Relaxed structures from a DFT study of an N dangling bond (backed by two Si) near the interface of Si3N4 on Si(001)

They can include metastable forms and reference structures, such as a clean host or a free molecule. Learned potentials proposed many of the starting structures, and made any amorphous part.

A periodic cell (H35N144Si326, charge +1), relaxed in HSE06:
505
Lattice="11.5491 11.5491 0 -11.5491 11.5491 0 0.5542 0.4135 28.1478" pbc="T T T"
Si -4.986 8.945 0.027
Si 6.559 8.944 0.034
N -4.679 15.08 0.028
N 6.872 15.082 0.042
N -0.128 5.019 0.102
N -5.003 10.633 0.112
N 6.551 10.631 0.124
N -0.138 16.556 0.115
H 0.092 5.995 0.253
H 0.091 17.53 0.263
N -7.499 15.512 0.446
N 4.046 15.494 0.474
N -7.393 11.778 0.565
N 4.155 11.769 0.579
Si -1.837 11.995 0.801
Si 9.709 12.006 0.808
Si -1.613 4.55 0.978
Si -1.824 8.467 0.956
Si -1.627 16.097 0.982
Si -1.83 20.024 0.963
Si 2.497 3.476 1.132
Si -9 11.528 1.23
Si 2.547 11.517 1.241
Si 2.492 15.01 1.151
Si 5.648 15.349 1.22
Si -5.903 15.354 1.204
Si 2.826 7.718 1.355
Si -5.907 11.411 1.404
Si 5.643 11.407 1.416
Si 2.824 19.267 1.352
Si -6.329 7.829 1.555
Si 5.221 7.827 1.56
Si -1.581 2.366 2.225
Si -1.583 13.907 2.22
Si 2.131 5.655 2.353
Si -1.771 6.383 2.374
Si 2.131 17.202 2.357
Si -1.773 17.933 2.377
Si -5.657 5.803 2.519
Si -1.909 10.195 2.484
Si 9.634 10.202 2.489
Si -5.653 17.348 2.517
Si -9.382 9.641 2.577
Si 2.169 9.635 2.588
Si -5.558 13.464 2.57
Si 5.993 13.46 2.581
Si -9.274 13.363 2.696
Si 2.271 13.35 2.71
Si -5.828 9.677 2.929
Si 5.721 9.673 2.938
Si 0.186 6.043 3.708
Si -3.514 13.698 3.727
Si 8.036 13.701 3.733
Si 0.186 17.59 3.71
Si 0.208 2.142 3.789
Si -3.666 6.04 3.779
Si 0.103 9.871 3.775
Si 0.203 13.687 3.793
Si -3.664 17.586 3.783
Si 0.102 21.422 3.77
Si 3.974 5.761 3.89
Si 3.972 17.307 3.895
Si -3.718 9.838 3.955
Si 7.828 9.838 3.961
Si -7.4 13.472 4.054
Si 4.149 13.466 4.063
Si -7.705 9.727 4.22
Si 3.845 9.726 4.229
Si -3.62 4.066 5.129
Si 0.18 4.096 5.121
Si 0.171 7.914 5.149
Si -3.611 15.609 5.13
Si 0.184 15.643 5.123
Si 0.168 19.464 5.146
Si 0.166 0.214 5.196
Si -3.691 7.876 5.247
Si 7.855 7.874 5.25
Si -3.65 11.806 5.231
Si 0.168 11.761 5.201
Si 7.893 11.806 5.234
Si 3.954 7.688 5.321
Si -7.499 15.466 5.304
Si 4.049 15.461 5.311
Si 3.951 19.239 5.317
Si -7.542 11.662 5.493
Si 4.007 11.659 5.504
Si -1.724 4.039 6.533
Si -1.712 15.579 6.539
Si 2.066 4.02 6.567
Si -5.618 7.823 6.6
Si -1.735 7.844 6.563
Si 2.026 7.833 6.618
Si 5.931 7.823 6.606
Si -1.735 11.711 6.611
Si 9.808 11.71 6.606
Si -5.527 15.566 6.564
Si 2.066 15.56 6.576
Si 6.018 15.559 6.574
Si -1.738 19.389 6.562
Si 2.024 19.381 6.614
Si -9.534 11.738 6.688
Si -5.535 11.719 6.685
Si 2.015 11.735 6.699
Si 6.012 11.716 6.696
Si -1.751 2.124 7.932
Si -1.734 5.934 7.95
Si -1.718 13.666 7.948
Si -1.735 17.477 7.949
Si 2.038 2.139 7.985
Si -5.584 5.915 7.962
Si 2.057 5.919 7.966
Si -5.578 9.739 7.974
Si 2.072 9.749 7.986
Si 5.968 9.736 7.987
Si -1.735 9.751 7.965
Si -5.571 13.68 7.98
Si 2.043 13.68 8.005
Si 5.97 13.671 7.997
Si -5.581 17.465 7.966
Si 2.056 17.465 7.964
Si -1.748 21.298 7.96
Si 2.067 21.301 7.975
Si 0.133 2.128 9.345
Si -3.666 5.925 9.316
Si 4.01 5.938 9.294
Si -3.666 9.719 9.339
Si 4.019 9.749 9.324
Si -7.532 9.754 9.304
Si -7.542 13.684 9.293
Si -3.64 13.68 9.318
Si 4.006 13.671 9.321
Si 7.892 13.662 9.341
Si -3.665 17.478 9.322
Si 0.167 17.453 9.346
Si 4.008 17.484 9.29
Si 0.17 5.919 9.35
Si 0.178 9.722 9.37
Si 7.878 9.716 9.354
Si 0.162 13.65 9.396
Si 0.166 21.271 9.352
Si -7.534 11.714 10.591
Si -3.659 11.713 10.598
Si 4.018 11.696 10.631
Si 7.868 11.692 10.641
Si 11.714 11.703 10.621
Si 0.157 4.037 10.737
Si 3.993 4.048 10.681
Si -3.683 7.798 10.739
Si 4.014 7.821 10.719
Si 0.214 11.666 10.695
Si -3.672 15.594 10.719
Si 3.993 15.597 10.688
Si 7.865 15.59 10.719
Si 0.178 19.342 10.748
Si 4.012 19.375 10.7
Si 0.189 7.802 10.772
Si 0.172 15.582 10.76
Si -3.686 19.345 10.756
Si -5.601 11.746 11.915
Si -9.449 11.725 11.95
Si -1.752 11.657 11.96
Si 5.926 11.717 11.985
Si 9.799 11.66 11.966
Si -5.641 15.6 12.042
Si 2.098 4.037 12.088
Si -1.763 4.053 12.081
Si -5.635 7.806 12.1
Si -1.758 7.768 12.105
Si 5.91 7.794 12.127
Si 2.163 11.662 12.068
Si -1.757 15.603 12.096
Si 2.115 15.588 12.116
Si 5.902 15.606 12.052
Si -1.754 19.315 12.109
Si 2.118 19.351 12.123
Si 2.134 7.794 12.162
Si -5.572 9.848 13.273
Si -1.763 9.75 13.338
Si -9.411 13.616 13.348
Si -5.671 13.643 13.309
Si -1.741 13.589 13.264
Si 5.874 13.648 13.332
Si 9.806 13.597 13.263
Si -1.721 21.295 13.344
Si 2.082 21.379 13.325
Si 5.966 9.803 13.362
Si 2.162 13.611 13.389
Si 2.168 9.743 13.5
Si -1.769 5.897 13.58
Si 2.111 5.875 13.599
Si 5.861 5.868 13.57
Si 5.867 17.438 13.561
Si -1.753 17.455 13.597
Si 2.134 17.452 13.606
Si -3.696 13.551 14.516
Si 7.856 13.578 14.524
Si 0.173 2.011 14.591
Si -7.501 9.989 14.568
Si 0.176 13.557 14.596
Si -3.69 9.731 14.673
Si 0.132 9.771 14.71
Si 7.903 9.763 14.667
Si 0.174 21.317 14.714
Si -7.532 13.686 14.779
Si 4.038 13.683 14.832
Si -3.751 5.835 14.914
Si 4.174 9.839 14.879
Si -3.755 17.349 14.919
Si 0.177 5.89 14.974
Si 0.204 17.454 14.989
Si 3.988 5.77 15.108
Si 4.014 17.443 15.119
Si -3.708 11.712 15.919
Si 7.865 11.738 15.921
Si -7.454 8.193 15.973
Si 0.083 11.715 16.022
Si 11.641 11.717 16.017
Si 0.155 3.773 16.1
Si -3.822 7.859 16.131
Si 7.846 7.862 16.089
Si -7.545 11.79 16.125
Si -3.686 15.258 16.075
Si 0.168 15.324 16.099
Si 7.857 15.29 16.081
Si 0.151 7.958 16.197
Si 4.041 11.793 16.23
Si 0.294 19.514 16.238
Si 4.02 7.862 16.298
Si -7.572 15.276 16.57
Si 3.994 15.329 16.591
H -1.979 9.815 17.109
H 9.617 9.823 17.122
Si -1.766 3.149 17.286
Si -1.889 8.326 17.317
Si -1.877 12.228 17.281
Si 9.694 12.234 17.287
Si -1.753 14.694 17.284
Si -1.781 19.89 17.321
Si 2.105 8.64 17.392
Si -5.528 11.692 17.383
Si 6.09 11.748 17.433
Si -9.568 11.78 17.399
Si 1.969 11.772 17.415
Si 2.344 20.226 17.4
Si -5.672 8.523 17.459
Si 6.182 8.662 17.524
Si -5.384 14.746 17.63
Si 1.789 3.295 17.737
Si 6.173 14.788 17.662
Si 1.806 14.851 17.739
N 4.913 7.646 17.931
N -5.479 10.123 18.165
N -9.455 10.24 18.256
N 2.043 10.215 18.253
N 6.289 10.191 18.273
N -5.275 13.096 18.443
N 1.608 1.632 18.477
N 2.398 7.35 18.515
N 6.321 13.134 18.48
N 1.612 13.181 18.477
N 2.761 18.98 18.547
N -5.911 7.375 18.737
H -5.181 6.675 18.812
N -1.757 3.992 18.87
N 1.314 4.516 18.94
H -4.75 10.081 18.885
H 7.086 10.214 18.935
N -1.746 15.552 18.86
N -4.904 15.889 18.9
N 1.337 16.07 18.941
H 0.028 18.743 18.894
N 6.65 15.901 18.956
Si 3.951 6.89 19.199
H -0.242 7.143 19.151
N 3.984 5.153 19.347
N -0.453 9.885 19.419
Si -1.645 11.159 19.396
Si 9.931 11.157 19.404
N 4.014 16.648 19.434
Si 4.167 18.381 19.412
N -0.421 21.438 19.444
Si 1.35 18.883 19.54
Si -1.767 8.722 19.618
Si -1.723 20.268 19.629
Si -3.326 4.077 19.683
Si 1.137 7.319 19.664
Si -3.332 15.634 19.65
Si -0.235 4.233 19.756
Si 1.198 10.152 19.797
Si -0.222 15.794 19.752
Si 1.245 21.699 19.795
Si 0.777 1.364 20.05
Si 0.773 12.916 20.043
N -2.818 10.09 20.13
N 8.743 10.078 20.118
Si -6.195 15.903 20.117
Si 2.456 4.92 20.235
N -0.884 12.416 20.214
N 10.668 12.414 20.234
Si -5.137 13.27 20.198
Si 6.429 13.263 20.24
Si 5.367 15.86 20.198
Si 2.469 16.446 20.265
H -1.499 13.192 20.43
H 10.052 13.188 20.454
N 1.629 20.28 20.547
N 1.534 8.739 20.589
N -3.722 14.19 20.591
N 7.83 14.19 20.633
N 0.495 2.921 20.655
N -6.438 14.304 20.674
N 5.108 14.263 20.71
N 0.501 14.473 20.65
N -9.955 11.538 20.802
N 1.588 11.537 20.796
N 1.739 17.882 20.817
N 1.744 6.338 20.868
H -7.546 10.271 20.876
H 4.03 10.307 20.858
N 4.165 7.265 20.981
N -2.272 7.775 20.994
N -2.258 19.317 20.987
N -3.156 5.063 21.092
H -5.425 8.688 21.055
N -3.153 16.61 21.069
H 6.057 8.575 21.218
N 4.148 18.721 21.182
N -0.605 5.069 21.257
N -0.599 16.614 21.261
Si 2.602 7.772 21.48
N -5.563 12.148 21.485
N 6.003 12.128 21.514
H -5.005 17.384 21.507
Si 2.573 19.273 21.531
H -5.029 5.798 21.607
Si -3.206 9.233 21.612
Si 8.349 9.218 21.608
N -5.772 16.73 21.57
Si -1.957 6.163 21.689
N 6.622 9.237 21.744
N -4.93 9.252 21.741
N 5.779 16.663 21.668
Si -1.948 17.702 21.681
N 3.125 4.395 21.757
N 3.094 15.93 21.811
N -7.554 10.426 21.883
N 3.996 10.418 21.871
Si -0.298 3.497 22.042
Si -0.297 15.038 22.039
Si -3.234 15.145 21.972
Si 8.312 15.155 22.006
Si 4.289 5.75 22.13
Si -6.659 13.381 22.133
Si -8.889 11.498 22.224
Si 2.654 11.486 22.22
Si 4.888 13.353 22.167
Si 4.281 17.257 22.215
Si -5.846 10.61 22.286
Si 5.707 10.595 22.301
N -8.374 13.154 22.33
N -1.759 2.782 22.381
H 0.051 8.748 22.448
N 3.172 13.134 22.356
N -1.761 14.318 22.36
H 0.059 20.316 22.497
Si 2.518 3.138 22.801
H -0.523 11.579 22.807
H 11.022 11.584 22.808
Si 2.508 14.666 22.835
N -0.229 7.965 23.025
N -0.234 19.517 23.045
N 2.459 8.081 23.083
N 2.414 19.641 23.114
N 0.839 3.074 23.203
N -2.569 9.55 23.229
N 8.98 9.552 23.225
N 0.826 14.604 23.212
N -2.256 6.429 23.42
N -2.255 17.976 23.409
N -3.54 15.369 23.682
N 8.01 15.367 23.712
N 4.244 5.967 23.848
Si -1.714 8.094 23.819
N 2.098 10.847 23.786
N -9.45 10.864 23.796
N -0.654 11.536 23.815
N 10.893 11.541 23.816
N -6.102 13.594 23.797
N 5.442 13.588 23.822
Si -1.722 19.643 23.824
Si 1.133 7.435 23.892
N -3.319 12.502 23.859
N 8.23 12.507 23.873
Si -2.434 13.971 23.89
Si 9.12 13.973 23.909
N 4.221 17.498 23.919
Si 1.113 18.989 23.941
N -5.489 10.841 23.995
N 6.06 10.837 24.008
N 1.386 5.797 24.069
N 1.368 17.349 24.112
Si -2.315 11.089 24.182
Si 9.234 11.091 24.187
H 4.431 19.491 24.241
N 3.101 3.546 24.339
H 4.441 7.935 24.251
Si 2.679 9.261 24.293
Si 2.67 20.821 24.306
Si -4.955 12.444 24.439
N 3.081 15.077 24.377
Si -3.148 5.335 24.486
H 0.634 5.293 24.531
Si 6.594 12.441 24.455
H 0.61 16.836 24.549
Si -3.148 16.881 24.468
Si 2.855 5.217 24.714
N -7.247 8.845 24.684
N 4.311 8.846 24.678
Si 0.459 2.772 24.828
Si 0.807 11.548 24.769
Si 0.448 14.303 24.838
Si 2.834 16.752 24.757
Si 0.805 23.112 24.771
N -4.504 6.295 24.894
N -4.494 17.856 24.872
Si 5.501 5.66 24.981
Si -7.075 14.354 25.048
Si 5.494 17.191 25.023
N -1.246 2.537 25.062
N -1.26 14.083 25.054
Si 4.465 14.344 25.076
N 1.413 8.445 25.283
Si -5.984 9.784 25.278
Si 5.569 9.781 25.291
N 1.406 20.013 25.317
N 1.309 1.508 25.522
N -1.439 8.41 25.54
N 1.3 13.039 25.532
N -1.447 19.964 25.545
N -6.313 15.711 25.756
N 5.231 15.69 25.793
N 0.413 4.112 25.889
N -2.74 10.839 25.853
N 8.808 10.841 25.859
N 0.407 15.636 25.909
N -2.423 4.895 26.017
N -2.43 16.443 26.002
N 0.36 10.716 26.139
N 0.344 22.289 26.144
Si -1.223 3.741 26.249
Si 0.126 9.041 26.239
N -4.966 12.566 26.182
N 6.578 12.558 26.197
Si -1.238 15.281 26.245
N -4.56 8.84 26.279
N 6.989 8.843 26.279
Si -2.721 9.228 26.348
N -7.612 13.294 26.301
N 3.929 13.274 26.317
Si 0.114 20.613 26.252
Si -4.777 7.075 26.446
Si 6.775 7.077 26.428
Si 8.823 9.23 26.354
N 2.828 5.349 26.458
N 5.193 6.534 26.529
N -6.791 10.589 26.514
N 4.759 10.575 26.531
N 2.818 16.885 26.497
N 5.196 18.067 26.569
Si -9.229 13.28 26.933
Si 2.312 13.263 26.945
Si 4.452 5.076 27.044
H -7.501 10.047 26.982
H 4.037 10.037 26.986
Si -3.547 11.936 27.031
Si 8.002 11.937 27.041
Si -6.504 12.191 26.993
Si 5.042 12.179 27.009
Si 1.436 4.589 27.148
Si 4.445 16.611 27.077
Si 1.425 16.115 27.171
H -1.268 3.251 27.629
H -1.309 14.795 27.624
Si -2.96 5.086 27.684
N -3.757 6.585 27.695
Si -2.964 16.634 27.672
N -3.766 18.131 27.682
Si 0.452 11.07 27.819
Si 0.448 22.642 27.824
N 2.08 3.198 27.926
N -2.515 12.865 27.909
N 9.032 12.873 27.912
N 2.073 14.726 27.945
N 0.058 9.246 28.008
N -9.513 11.902 27.991
N 2.036 11.882 28
N 0.048 20.818 28.017
H -3.16 7.317 28.068
H 3.001 8.313 28.073
N -2.702 8.999 28.055
N 8.842 8.994 28.06
H -3.783 14.527 28.127
H 7.767 14.53 28.134
H -3.174 18.862 28.064
H 2.997 19.853 28.069
